Relaxed structures from a DFT study of these cases:
- an O vacancy near the interface of amorphous Al2O3 on amorphous InGaZn4O7
- an O vacancy with added 2 H near the interface of amorphous Al2O3 on amorphous InGaZn4O7

They can include metastable forms and reference structures, such as a clean host or a free molecule. Learned potentials proposed many of the starting structures, and made any amorphous part.

A periodic cell (Al52Ga11H2In11O154Zn44), relaxed in r2SCAN:
274
Lattice="11 0 0 0 11 0 0 0 25.5228" pbc="T T T"
Zn 0.55 1.306 0.172
O 8.6 7.748 0.204
Al 10.698 4.585 0.334
Zn 5.103 8.684 0.398
Ga 6.672 0.519 0.474
Zn 10.596 7.872 0.484
In 7.618 5.837 0.63
O 7.029 9.737 0.58
Zn 3.578 3.973 0.667
O 3.224 8.814 0.756
H 5.233 4.219 0.988
Zn 8.633 2.312 1.409
O 6.006 7.191 1.42
O 2.966 5.59 1.488
O 3.868 1.91 1.616
O 10.445 1.571 1.82
O 7.782 4.002 2.036
O 6.857 1.399 2.085
O 10.835 4.502 2.126
In 7.733 8.46 2.138
O 0.76 7.663 2.151
Zn 4.47 6.532 2.42
In 5.769 3.259 2.49
Zn 1.292 5.817 2.531
Zn 2.331 8.873 2.529
O 8.653 6.608 2.585
Zn 10.716 10.914 2.803
Ga 3.027 0.987 3.015
O 9.502 9.406 2.987
O 1.675 10.687 2.999
Zn 0.326 2.826 3.154
O 4.783 4.946 3.503
Zn 10.443 7.731 3.598
O 3.763 7.948 3.611
In 8.92 4.849 3.657
O 6.922 9.591 3.674
O 4.405 0.062 3.792
Zn 6.35 0.606 3.825
O 2.17 2.488 3.777
O 5.63 2.488 4.426
O 1.859 5.535 4.445
Zn 5.215 8.994 4.444
Ga 8.652 10.037 4.628
O 10.186 3.405 4.702
O 10.301 0.201 4.797
In 3.292 3.946 4.77
O 0.893 8.419 4.897
Zn 5.674 5.801 4.982
O 9.901 6.347 5.068
Zn 2.571 7.358 5.067
Zn 1.049 10.36 5.185
O 7.534 5.043 5.299
O 7.682 0.447 5.376
O 6.356 7.431 5.628
Zn 4.322 0.605 5.667
In 0.318 4.878 5.771
O 8.922 8.684 5.847
Zn 9.443 1.586 5.928
Ga 8.129 6.896 5.946
O 2.464 0.295 6.144
In 6.478 3.269 6.22
O 4.619 4.609 6.189
O 5.015 9.801 6.206
O 1.812 3.62 6.638
In 10.754 8.012 6.662
O 3.279 7.737 6.821
Zn 6.631 10.813 6.907
O 5.416 1.484 7.048
Zn 1.534 1.669 7.017
O 8.231 2.491 7.16
Zn 5.372 8.196 7.276
O 0.577 6.203 7.445
Zn 2.886 9.64 7.36
O 0.834 9.54 7.489
O 10.73 1.511 7.596
O 8.747 6.919 7.765
Zn 4.698 5.109 8.058
Zn 2.37 6.827 8.222
O 6.28 4.053 8.254
O 6.74 9.61 8.415
Zn 9.731 2.897 8.549
Ga 1.983 3.859 8.509
Zn 4.255 1.206 8.573
O 5.597 6.773 8.556
Zn 0.078 10.875 8.642
Zn 7.023 2.351 8.799
O 2.578 2.143 8.867
Zn 7.316 5.653 8.876
O 3.865 10.323 8.92
Zn 10.248 5.753 8.951
O 3.103 5.145 9.147
In 8.341 8.538 9.186
O 0.403 4.021 9.401
O 8.808 4.494 9.351
O 9.536 10.165 9.678
O 5.71 1.4 9.933
O 2.381 7.739 9.861
O 8.585 2.058 10.075
Zn 5.695 10.246 10.072
O 10.44 7.171 10.255
O 1.177 10.998 10.264
O 7.531 7.091 10.442
Zn 5.521 7.296 10.407
In 2.851 9.627 10.678
Ga 8.578 0.387 10.817
In 2.164 1.721 10.968
Ga 1.086 7.281 11.05
Ga 8.435 3.697 11.105
Zn 3.466 5.124 11.227
O 6.613 3.919 11.342
O 4.77 8.861 11.253
O 7.21 10.331 11.31
Ga 5.424 2.488 11.38
Zn 0.416 4.414 11.362
Zn 10.798 10.006 11.409
O 3.721 3.201 11.501
Zn 8.991 6.956 11.741
O 3.503 0.332 11.8
O 9.618 4.954 11.837
O 4.94 6.149 11.946
O 1.702 5.783 12.039
O 1.201 8.829 12.036
O 0.735 2.679 12.146
O 9.78 0.435 12.192
O 9.405 8.66 12.64
Zn 6.474 5.318 12.763
O 8.462 2.656 12.871
Zn 4.736 7.853 12.979
Zn 7.741 9.579 13.01
O 5.652 1.627 13.111
Ga 10.194 2.003 13.124
Al 4.136 0.536 13.403
O 8.007 6.236 13.601
Zn 0.015 8.589 13.679
Zn 9.67 5.285 13.789
O 3.007 7.535 13.859
Zn 4.323 3.268 14.038
Al 2.001 6.075 13.998
Ga 7.121 2.43 14.1
Zn 1.59 2.69 14.123
O 6.342 8.317 14.098
O 2.736 4.434 14.197
O 0.212 6.675 14.206
O 3.212 1.667 14.282
O 6.191 4.077 14.318
O 4.232 9.984 14.318
O 0.223 1.25 14.396
O 10.53 3.727 14.375
O 7.21 10.628 14.59
O 1.243 9.623 14.817
Al 2.862 8.921 14.924
Al 7.574 7.31 14.963
Al 5.787 9.755 15.247
Al 0.371 10.996 15.53
O 7.798 1.884 15.748
O 9.048 7.823 15.829
O 1.818 6.006 15.95
O 9.718 10.419 15.932
Al 8.131 0.177 15.958
Al 5.9 4.771 16.042
O 4.358 5.704 15.983
Al 0.184 6.71 16.033
O 4.598 3.248 16.138
Al 10.764 3.765 16.094
Al 2.966 4.446 16.108
O 1.502 3.25 16.229
O 6.84 6.362 16.23
O 5.335 0.151 16.538
O 10.107 5.411 16.571
O 3.193 8.419 16.573
O 6.35 8.884 16.695
O 0.911 0.513 17.041
O 7.394 4.139 16.967
O 0.337 8.191 17.048
Al 9.737 8.966 16.951
Al 4.84 1.776 17.08
O 9.855 2.846 17.22
Al 3.525 6.501 17.385
Al 1.625 1.98 17.492
Al 7.96 2.52 17.515
Al 8.544 5.359 17.519
O 7.74 0 17.705
Al 6.435 7.448 17.796
Al 1.926 8.659 17.81
O 3.288 1.512 17.909
O 3.069 4.738 17.886
Al 6.084 10.23 17.968
O 6.162 2.314 18.196
O 5.029 6.557 18.431
O 7.789 6.581 18.567
O 2.412 7.192 18.596
O 9.479 9.413 18.654
O 2.211 10.034 18.836
O 1.099 2.922 18.887
O 8.79 1.884 19.078
Al 10.204 3.048 19.081
O 9.177 4.548 19.069
O 6.029 8.807 19.09
Al 8.943 0.124 19.227
Al 3.324 0.339 19.244
O 5.079 0.102 19.308
Al 2.504 4.17 19.418
Al 5.714 3.078 19.707
O 3.903 3.084 20.037
O 6.453 4.663 20.035
Al 10.005 8.472 20.042
O 1.15 5.255 20.052
Al 8.202 5.593 20.137
Al 5.202 5.915 20.075
O 0.734 8.4 20.146
O 10.68 0.227 20.249
Al 2.041 6.94 20.305
O 9.376 6.946 20.446
Al 1.183 10.131 20.416
O 7.75 10.82 20.543
O 3.566 5.586 20.599
Al 5.077 8.62 20.577
Al 6.093 0.336 20.836
O 2.458 0.41 20.807
O 10.557 2.986 20.925
O 3.339 8.326 20.948
O 5.828 2.04 21.135
O 5.868 7.123 21.218
Al 0.616 4.299 21.398
O 9.448 9.133 21.61
Al 10.773 1.391 21.673
O 5.32 9.975 21.661
Al 4.142 2.62 21.802
O 2.243 3.71 22.047
O 8.372 5.534 22.005
O 1.84 6.644 22.1
Al 9.02 7.28 22.167
Al 8.403 10.471 22.208
O 0.921 10.071 22.363
O 9.281 1.052 22.526
Al 3.306 5.329 22.477
Al 2.339 0.3 22.616
O 4.735 4.111 22.626
Al 2.977 8.067 22.709
O 3.926 1.163 22.833
O 10.831 4.795 22.918
O 6.856 0.308 23.011
O 1.079 1.626 22.958
Al 5.97 7.125 23.139
O 7.647 7.768 23.121
O 7.744 3.321 23.179
O 4.197 6.818 23.18
O 10.437 7.482 23.241
Al 9.042 4.552 23.273
Al 10.612 9.288 23.396
Al 5.094 10.518 23.388
Al 7.956 1.625 23.549
O 3.272 9.809 23.456
Al 0.794 6.35 23.603
Al 6.137 4.024 23.696
Al 1.707 3.303 23.811
O 8.95 9.892 23.871
O 2.265 5.121 24.039
O 5.779 8.82 24.096
O 1.942 7.848 24.192
O 6.426 5.668 24.28
Al 7.712 8.847 24.576
O 3.117 2.812 24.787
H 5.84 2.874 24.779
Al 2.13 9.508 25.007
O 5.049 0.298 25.108
O 0.465 3.17 25.136
O 9.099 4.713 25.072
O 0.304 9.516 25.09
O 8.109 1.439 25.272
O 2.175 0.311 25.379
O 0.377 6.134 25.404
Al 3.639 1.3 25.459
Zn 2.565 6.589 25.477

A periodic cell (Al52Ga11H2In11O154Zn44, charge +1, net moment 1 μB), relaxed in r2SCAN:
274
Lattice="11 0 0 0 11 0 0 0 25.5228" pbc="T T T"
Al 3.619 1.366 0.047
Zn 3.556 4.415 0.124
O 8.579 7.751 0.202
Zn 0.528 1.329 0.263
Al 10.703 4.571 0.345
Zn 2.201 7.033 0.43
Zn 5.075 8.661 0.395
Ga 6.625 0.521 0.512
Zn 10.529 7.92 0.54
H 5.207 4.179 0.607
O 6.996 9.742 0.583
In 7.713 5.801 0.796
O 3.201 8.882 0.781
O 6.014 7.132 1.309
Zn 8.585 2.295 1.461
O 2.951 5.647 1.459
O 3.951 1.883 1.694
O 10.382 1.557 1.83
O 6.839 1.393 2.112
O 7.708 3.993 2.055
O 10.833 4.474 2.123
O 0.861 7.616 2.092
In 7.733 8.461 2.154
In 5.635 3.221 2.411
Zn 4.478 6.515 2.394
Zn 1.327 5.696 2.629
O 8.669 6.589 2.594
Zn 2.367 8.928 2.675
Zn 10.74 10.899 2.841
O 1.679 10.716 2.91
O 9.535 9.361 2.957
Ga 3.038 0.974 3.069
Zn 0.317 2.78 3.183
O 4.816 4.917 3.418
Zn 10.503 7.713 3.595
O 3.801 7.92 3.609
In 8.918 4.804 3.704
O 6.935 9.591 3.662
O 2.156 2.465 3.792
O 4.404 10.996 3.809
Zn 6.323 0.619 3.858
O 5.494 2.498 4.431
O 1.912 5.492 4.485
Zn 5.236 8.986 4.474
Ga 8.654 10.027 4.622
O 10.183 3.355 4.718
O 10.289 0.17 4.802
In 3.357 3.872 4.779
Zn 5.697 5.794 4.92
O 0.938 8.404 4.859
O 9.942 6.315 5.046
Zn 2.61 7.313 5.092
O 7.538 5.04 5.309
O 7.672 0.445 5.358
Zn 0.969 10.329 5.382
O 6.36 7.432 5.591
Zn 4.332 0.609 5.679
In 0.348 4.825 5.8
O 8.943 8.657 5.811
Zn 9.447 1.602 5.912
Ga 8.132 6.89 5.937
O 2.482 0.292 6.161
In 6.466 3.265 6.218
O 4.654 4.66 6.161
O 5.03 9.801 6.231
In 10.765 7.952 6.644
O 1.878 3.601 6.663
O 3.303 7.736 6.833
Zn 6.651 10.82 6.922
Zn 1.563 1.674 7.042
O 5.433 1.483 7.06
O 8.225 2.481 7.151
Zn 5.406 8.185 7.275
O 0.817 9.555 7.407
Zn 2.946 9.64 7.353
O 0.612 6.183 7.46
O 10.744 1.502 7.585
O 8.768 6.906 7.747
Zn 4.711 5.122 8.039
Zn 2.395 6.819 8.23
O 6.278 4.042 8.258
O 6.773 9.604 8.418
Zn 9.739 2.888 8.53
Ga 2.008 3.862 8.531
Zn 4.267 1.204 8.58
O 5.622 6.771 8.555
Zn 0.084 10.861 8.629
Zn 7.031 2.339 8.791
O 2.61 2.153 8.919
Zn 7.328 5.637 8.867
O 3.89 10.32 8.933
Zn 10.271 5.734 8.95
O 3.138 5.144 9.171
In 8.374 8.518 9.171
O 8.823 4.483 9.343
O 0.426 4.011 9.42
O 9.558 10.151 9.69
O 5.722 1.393 9.94
O 2.38 7.752 9.857
O 8.603 2.048 10.069
Zn 5.719 10.233 10.066
O 10.445 7.167 10.249
O 1.194 10.987 10.249
O 7.546 7.083 10.44
Zn 5.544 7.297 10.406
In 2.871 9.627 10.682
Ga 8.592 0.379 10.813
In 2.167 1.714 10.982
Ga 1.091 7.28 11.042
Ga 8.452 3.688 11.091
Zn 3.485 5.126 11.215
O 6.632 3.911 11.344
O 4.785 8.857 11.261
O 7.215 10.342 11.323
Ga 5.45 2.478 11.38
Zn 0.433 4.406 11.368
Zn 10.825 10.011 11.397
O 3.756 3.208 11.613
Zn 9.004 6.948 11.731
O 3.487 0.328 11.829
O 9.63 4.947 11.833
O 4.954 6.145 11.947
O 1.713 5.787 12.043
O 1.202 8.822 12.045
O 9.788 0.415 12.202
O 0.748 2.671 12.172
Zn 6.493 5.315 12.749
O 9.395 8.626 12.678
O 8.465 2.641 12.869
Zn 4.743 7.841 12.974
Zn 7.756 9.585 13.005
O 5.659 1.611 13.117
Ga 10.194 1.988 13.125
Al 4.14 0.539 13.421
O 8.011 6.212 13.621
Zn 0.023 8.576 13.673
Zn 9.681 5.274 13.774
Zn 4.292 3.297 13.911
O 3.014 7.533 13.862
Al 2 6.082 13.98
Ga 7.114 2.429 14.085
Zn 1.59 2.668 14.131
O 6.333 8.283 14.132
O 2.713 4.442 14.211
O 0.225 6.657 14.225
O 3.229 1.672 14.32
O 6.181 4.073 14.31
O 4.235 9.981 14.328
O 0.214 1.243 14.416
O 10.512 3.711 14.379
O 7.206 10.608 14.597
O 1.238 9.605 14.842
Al 2.865 8.919 14.918
Al 7.599 7.301 14.961
Al 5.79 9.727 15.241
Al 0.363 10.982 15.537
O 7.772 1.881 15.748
O 9.065 7.801 15.853
Al 8.123 0.176 15.952
Al 5.881 4.743 16.024
O 4.381 5.72 15.965
O 1.846 6.035 15.992
Al 0.185 6.698 16.046
O 9.707 10.414 15.951
O 4.576 3.263 16.122
Al 10.733 3.752 16.092
Al 2.978 4.433 16.085
O 1.481 3.257 16.233
O 6.937 6.33 16.285
O 5.31 0.143 16.549
O 10.082 5.402 16.574
O 3.207 8.415 16.573
O 6.38 8.889 16.704
Al 4.799 1.778 17.03
O 7.344 4.115 17.005
Al 9.743 8.959 16.955
O 0.892 0.496 17.058
O 0.336 8.179 17.077
O 9.835 2.818 17.22
Al 3.486 6.506 17.333
Al 8.452 5.416 17.433
Al 1.596 1.975 17.474
Al 7.939 2.498 17.511
O 7.722 0.032 17.712
Al 6.414 7.466 17.8
Al 1.934 8.658 17.799
O 3.264 1.523 17.902
O 3.071 4.739 17.87
Al 6.062 10.257 17.969
O 6.108 2.32 18.186
O 5.044 6.497 18.395
O 7.758 6.597 18.637
O 2.443 7.21 18.613
O 9.428 9.382 18.66
O 2.208 10.027 18.835
O 1.067 2.926 18.875
O 9.144 4.557 19.032
O 8.757 1.899 19.1
Al 10.172 3.054 19.063
O 5.932 8.815 19.06
Al 8.912 0.129 19.221
Al 3.297 0.353 19.236
O 5.055 0.122 19.357
Al 2.438 4.161 19.358
Al 5.611 3.056 19.669
O 3.842 3.107 20.024
O 1.143 5.268 20.047
Al 9.988 8.451 20.036
Al 8.296 5.648 20.092
Al 5.142 5.987 20.058
O 0.71 8.398 20.148
O 10.642 0.222 20.243
O 6.368 4.647 20.341
Al 2.029 6.957 20.315
Al 1.158 10.13 20.399
Al 4.976 8.71 20.539
O 7.717 10.833 20.535
O 3.541 5.651 20.621
O 9.459 6.889 20.556
O 2.398 0.427 20.782
Al 6.08 0.379 20.897
O 10.539 3.014 20.924
O 3.268 8.381 20.977
O 5.825 2.114 21.133
O 5.819 7.209 21.175
Al 0.619 4.317 21.398
O 9.378 9.121 21.576
Al 10.751 1.404 21.652
O 5.286 9.988 21.679
Al 4.075 2.676 21.802
O 2.251 3.719 22.047
O 8.192 5.465 21.997
O 1.816 6.656 22.133
Al 9.026 7.376 22.214
Al 8.392 10.491 22.187
Al 6.551 4.464 22.325
O 0.886 10.078 22.37
O 9.271 1.063 22.532
O 4.781 4.162 22.543
Al 3.292 5.378 22.481
Al 2.315 0.32 22.586
O 3.92 1.167 22.738
Al 2.913 8.113 22.746
O 6.822 0.356 22.939
O 1.068 1.64 22.921
O 10.8 4.862 22.885
O 7.749 3.325 23.046
Al 5.886 7.357 23.03
O 7.615 7.792 23.124
O 4.17 6.893 23.171
Al 9.082 4.531 23.295
O 10.427 7.523 23.287
Al 5.035 10.61 23.382
Al 7.916 1.649 23.516
Al 10.62 9.328 23.465
O 3.228 9.864 23.478
Al 0.828 6.386 23.666
Al 1.709 3.253 23.797
O 6.383 5.676 23.829
O 8.924 9.91 23.862
O 2.301 5.094 24.065
O 5.75 8.907 24.085
O 1.903 7.894 24.238
H 5.604 5.313 24.273
Al 7.69 8.871 24.596
O 3.151 2.795 24.728
Al 2.112 9.607 25.033
O 5.037 0.426 25.069
O 0.445 3.171 25.095
O 9.078 4.706 25.068
O 0.282 9.572 25.143
O 7.935 1.57 25.245
O 2.161 0.382 25.418
O 0.324 6.147 25.41

A periodic cell (Al52Ga11H2In11O154Zn44, charge +2), relaxed in r2SCAN:
274
Lattice="11 0 0 0 11 0 0 0 25.5228" pbc="T T T"
O 2.157 0.328 0.099
Al 3.593 1.322 0.219
O 8.611 7.776 0.191
Zn 0.507 1.3 0.283
Al 10.724 4.563 0.369
Zn 2.274 7.002 0.431
Zn 5.104 8.582 0.442
Zn 10.568 7.904 0.489
Ga 6.624 0.492 0.561
O 6.997 9.722 0.606
In 7.654 5.838 0.653
O 3.23 8.856 0.809
O 3.064 5.557 1.379
O 6.034 7.145 1.432
Zn 8.591 2.288 1.496
O 3.987 1.938 1.799
O 10.38 1.538 1.882
O 7.634 3.965 2.036
O 10.863 4.456 2.148
O 0.927 7.573 2.099
O 6.856 1.326 2.192
In 7.777 8.423 2.152
Zn 4.498 6.456 2.425
O 8.692 6.528 2.497
In 5.705 3.104 2.608
Zn 1.405 5.65 2.579
Zn 2.411 8.904 2.686
Zn 10.75 10.871 2.858
O 9.572 9.317 2.974
O 1.69 10.674 3.029
Ga 3.042 0.947 3.164
Zn 0.317 2.765 3.204
O 4.824 4.826 3.421
Zn 10.559 7.679 3.584
O 3.82 7.857 3.632
In 8.912 4.81 3.654
O 6.974 9.516 3.688
O 2.144 2.437 3.836
O 4.417 10.94 3.816
Zn 6.337 0.478 3.902
O 1.922 5.462 4.458
Zn 5.277 8.888 4.506
O 5.436 2.403 4.565
Ga 8.685 9.986 4.638
O 10.168 3.365 4.707
O 10.301 0.147 4.815
In 3.328 3.839 4.834
Zn 5.7 5.738 4.939
O 0.941 8.362 4.883
O 9.925 6.292 5.01
Zn 2.611 7.286 5.106
O 7.536 4.981 5.279
O 7.691 0.397 5.378
Zn 1.008 10.305 5.352
O 6.37 7.373 5.606
Zn 4.381 0.567 5.722
In 0.335 4.827 5.769
O 8.952 8.621 5.826
Zn 9.449 1.557 5.943
Ga 8.143 6.854 5.949
O 2.512 0.281 6.152
O 4.64 4.64 6.178
O 5.083 9.764 6.224
In 6.473 3.231 6.269
O 1.843 3.59 6.642
In 10.764 7.949 6.67
O 3.302 7.729 6.835
Zn 6.688 10.779 6.965
O 5.476 1.43 7.128
Zn 1.574 1.636 7.059
O 8.234 2.455 7.164
Zn 5.42 8.176 7.315
O 0.599 6.157 7.427
O 0.814 9.564 7.392
Zn 2.917 9.616 7.384
O 10.748 1.496 7.578
O 8.781 6.882 7.748
Zn 4.701 5.092 8.069
Zn 2.395 6.796 8.225
O 6.266 4.014 8.271
O 6.781 9.542 8.436
Ga 1.988 3.846 8.522
Zn 4.265 1.183 8.621
Zn 9.733 2.864 8.554
O 5.608 6.74 8.565
Zn 0.077 10.857 8.633
Zn 7.016 2.309 8.823
O 2.592 2.132 8.874
Zn 7.308 5.617 8.906
O 3.885 10.295 8.933
Zn 10.243 5.716 8.951
O 3.106 5.135 9.153
In 8.396 8.489 9.232
O 8.802 4.46 9.342
O 0.4 4.003 9.394
O 9.552 10.158 9.676
O 2.315 7.775 9.816
O 5.713 1.366 9.974
O 8.588 2.034 10.075
Zn 5.711 10.206 10.082
O 10.396 7.183 10.213
O 1.192 10.989 10.238
O 7.526 7.047 10.45
Zn 5.527 7.275 10.42
In 2.858 9.614 10.697
Ga 8.579 0.366 10.823
In 2.158 1.709 10.978
Ga 1.045 7.291 11.019
Ga 8.428 3.676 11.105
O 6.606 3.909 11.337
Zn 3.451 5.11 11.251
O 4.765 8.837 11.259
O 7.224 10.292 11.306
Ga 5.418 2.478 11.396
Zn 0.409 4.399 11.36
Zn 10.819 10.033 11.405
O 3.712 3.188 11.514
O 3.475 0.319 11.829
O 9.61 4.946 11.821
Zn 8.975 6.938 11.762
O 1.675 5.795 12.006
O 4.928 6.133 11.951
O 1.186 8.825 12.027
O 0.73 2.671 12.149
O 9.778 0.426 12.2
O 9.385 8.645 12.638
Zn 6.466 5.306 12.759
O 8.448 2.642 12.865
Zn 4.727 7.83 12.99
Zn 7.735 9.571 13.018
O 5.639 1.621 13.126
Ga 10.184 1.998 13.132
Al 4.121 0.537 13.425
O 7.995 6.222 13.604
Zn 10.998 8.601 13.664
Zn 9.655 5.266 13.772
O 2.982 7.539 13.839
Zn 4.307 3.281 14.032
Al 1.956 6.09 13.966
Ga 7.108 2.431 14.095
Zn 1.584 2.683 14.121
O 6.329 8.297 14.117
O 2.718 4.453 14.172
O 0.166 6.677 14.165
O 3.213 1.674 14.32
O 6.18 4.077 14.322
O 4.217 9.976 14.325
O 0.222 1.24 14.396
O 10.502 3.706 14.362
O 7.198 10.614 14.596
O 1.219 9.606 14.836
Al 2.844 8.912 14.914
Al 7.585 7.303 14.96
Al 5.773 9.739 15.238
Al 0.355 10.991 15.536
O 7.781 1.882 15.746
O 9.066 7.819 15.834
O 1.766 6.033 15.902
Al 8.113 0.175 15.958
Al 5.877 4.778 16.039
O 4.357 5.751 15.96
Al 0.118 6.73 15.995
O 9.701 10.423 15.957
O 4.574 3.288 16.149
Al 10.731 3.775 16.079
Al 2.931 4.507 16.064
O 1.478 3.277 16.214
O 6.892 6.351 16.26
O 5.308 0.157 16.534
O 10.06 5.411 16.544
O 3.181 8.41 16.57
O 6.336 8.887 16.703
O 0.893 0.52 17.048
Al 4.812 1.792 17.05
O 7.352 4.135 16.994
Al 9.726 8.971 16.972
O 0.314 8.179 17.071
O 9.835 2.844 17.214
Al 3.534 6.554 17.368
Al 1.599 1.999 17.457
Al 7.943 2.52 17.497
Al 8.48 5.405 17.477
O 7.715 0.005 17.715
O 3.016 4.818 17.831
Al 6.434 7.469 17.808
Al 1.902 8.651 17.796
O 3.261 1.535 17.902
Al 6.053 10.24 17.951
O 6.143 2.298 18.182
O 5.037 6.557 18.422
O 7.787 6.62 18.593
O 2.449 7.235 18.629
O 9.461 9.427 18.683
O 2.167 10.033 18.827
O 1.072 2.959 18.859
O 8.766 1.899 19.087
Al 10.167 3.078 19.052
O 9.162 4.581 19.051
O 5.992 8.833 19.1
Al 8.897 0.134 19.222
Al 3.288 0.328 19.193
O 5.036 0.095 19.3
Al 2.418 4.205 19.305
Al 5.719 3.14 19.644
O 3.896 3.243 19.916
O 6.454 4.709 20.072
O 1.163 5.298 20.066
Al 8.206 5.614 20.131
Al 5.207 5.977 20.08
Al 9.991 8.487 20.069
O 0.718 8.395 20.174
O 10.667 0.243 20.283
Al 2.056 6.981 20.331
Al 1.171 10.13 20.404
O 9.349 6.97 20.497
Al 5.036 8.695 20.588
O 7.714 10.851 20.576
O 3.586 5.691 20.661
O 2.47 0.423 20.788
Al 6.043 0.386 20.796
O 10.536 3.032 20.909
O 3.302 8.403 21.009
O 5.727 2.088 21.085
O 5.86 7.206 21.221
Al 0.62 4.321 21.387
Al 4.044 2.805 21.634
Al 10.705 1.438 21.65
O 9.488 9.176 21.656
O 5.263 10.063 21.695
O 2.262 3.693 22.011
O 8.395 5.518 22.061
O 1.839 6.654 22.16
Al 9.026 7.282 22.212
Al 8.391 10.496 22.227
O 0.959 10.032 22.366
O 9.218 1.14 22.543
Al 3.298 5.414 22.477
Al 2.282 0.298 22.561
O 4.708 4.142 22.671
O 3.817 1.377 22.759
Al 2.962 8.114 22.763
O 1.034 1.615 22.933
O 10.882 4.725 22.976
O 6.831 0.314 23.082
Al 5.971 7.239 23.104
O 7.643 7.905 23.074
O 4.208 6.874 23.194
Al 9.044 4.529 23.325
O 10.445 7.473 23.291
O 7.584 3.355 23.364
Al 10.613 9.297 23.386
O 3.269 9.944 23.52
Al 5.156 10.474 23.465
Al 7.905 1.635 23.608
H 3.688 1.925 23.608
Al 6.09 4.262 23.723
Al 0.847 6.367 23.677
Al 1.617 3.262 23.77
O 8.972 9.963 23.905
O 2.322 5.043 24.058
O 5.758 8.856 24.137
O 6.494 5.856 24.25
O 1.965 7.887 24.257
Al 7.739 8.896 24.591
O 3.092 2.66 24.722
O 5.02 0.465 25.099
O 9.121 4.695 25.111
O 0.304 9.549 25.099
Al 2.127 9.591 25.06
O 0.471 3.137 25.168
O 7.969 1.512 25.338
H 5.335 3.883 25.327
O 0.386 6.128 25.434
Zn 3.63 4.415 25.457
